Relaxed surfaces of BiWNb6 (I4/mmm)

Miller indices refer to the conventional cell with roughly a = 6.6 Å, c = 6.6 Å. A slab's termination, or an adsorbate's site, needn't be the most stable one. Unless it was free, the lattice is the bulk crystal's, which may come from another functional.

A (110) slab (3 Bi, 18 Nb and 3 W atoms), relaxed in r2SCAN:
24
Lattice="5.7568 0 0 -1.8185 5.462 0 0 0 28.7886" pbc="T T F"
Bi 2.485 4.297 7.384
Nb -0.426 4.241 7.852
Nb 1.694 2.32 9.629
Nb 4.663 2.374 9.744
W 3.903 5.107 9.832
Nb 0.942 5.124 9.862
Nb 3.794 1.047 12.044
Nb 2.822 3.697 12.037
Nb 0.967 1.145 12.052
Nb -0.037 3.777 12.113
W 1.924 2.417 14.394
Nb 4.798 2.425 14.394
Nb 1.004 5.143 14.394
Bi 3.875 5.147 14.394
Nb 3.794 1.047 16.744
Nb 0.967 1.145 16.736
Nb -0.037 3.777 16.676
Nb 2.822 3.697 16.752
Nb 0.942 5.124 18.927
Nb 4.663 2.374 19.044
W 3.903 5.107 18.957
Nb 1.694 2.32 19.16
Nb -0.426 4.241 20.937
Bi 2.485 4.297 21.404

A (110) slab (3 Bi, 18 Nb and 3 W atoms), relaxed in r2SCAN with the first 8 atoms held:
24
Lattice="5.7568 0 0 -1.8185 5.462 0 0 0 26.4538" pbc="T T F"
W 0 0 12.06
Nb 2.878 0 12.06
Nb -0.909 2.731 12.06
Bi 1.969 2.731 12.06
Nb 0.985 1.365 14.394
Nb 3.863 1.365 14.394
Nb 0.075 4.096 14.394
Nb 2.954 4.096 14.394
Bi 0 0 6.915
Nb 2.878 0 7.582
Nb -0.909 2.731 7.582
W 1.969 2.731 7.602
Nb 0.965 1.338 9.676
Nb 2.973 4.124 9.676
Nb 3.861 1.367 9.769
Nb 0.077 4.095 9.769
Nb 2.878 0 16.749
Nb -0.909 2.731 16.749
W 1.969 2.731 16.74
Bi 0 0 16.79
Nb 3.885 1.35 18.958
Nb 1.11 1.539 19.03
Nb 2.829 3.923 19.03
Nb 0.053 4.112 18.958

A (101) slab (3 Bi, 18 Nb and 3 W atoms), relaxed in r2SCAN with the first 8 atoms held:
24
Lattice="5.7568 0 0 -1.9691 5.4095 0 0 0 26.5671" pbc="T T F"
Nb -0.834 2.599 12.105
Nb 2.044 2.599 12.105
Bi -1.818 5.304 12.105
Nb 1.06 5.304 12.105
Nb 1.135 1.221 14.462
Nb 4.014 1.221 14.462
W 0.151 3.925 14.462
Nb 3.029 3.925 14.462
Bi 1.866 2.724 6.864
Nb -1.91 5.368 7.475
Nb 2.99 0.055 7.659
Nb 4.758 2.581 7.659
Nb 1.089 1.314 9.688
Nb 2.926 3.937 9.688
W 3.976 1.247 9.826
Nb 0.051 3.995 9.792
Nb -0.738 2.55 16.814
Nb -1.74 5.249 16.813
Nb 1.139 5.231 16.814
Bi 2.148 2.527 16.895
W 4.116 1.149 18.982
Nb 0.193 3.896 19.086
Nb 1.042 1.093 19.194
Nb 3.116 4.056 19.194
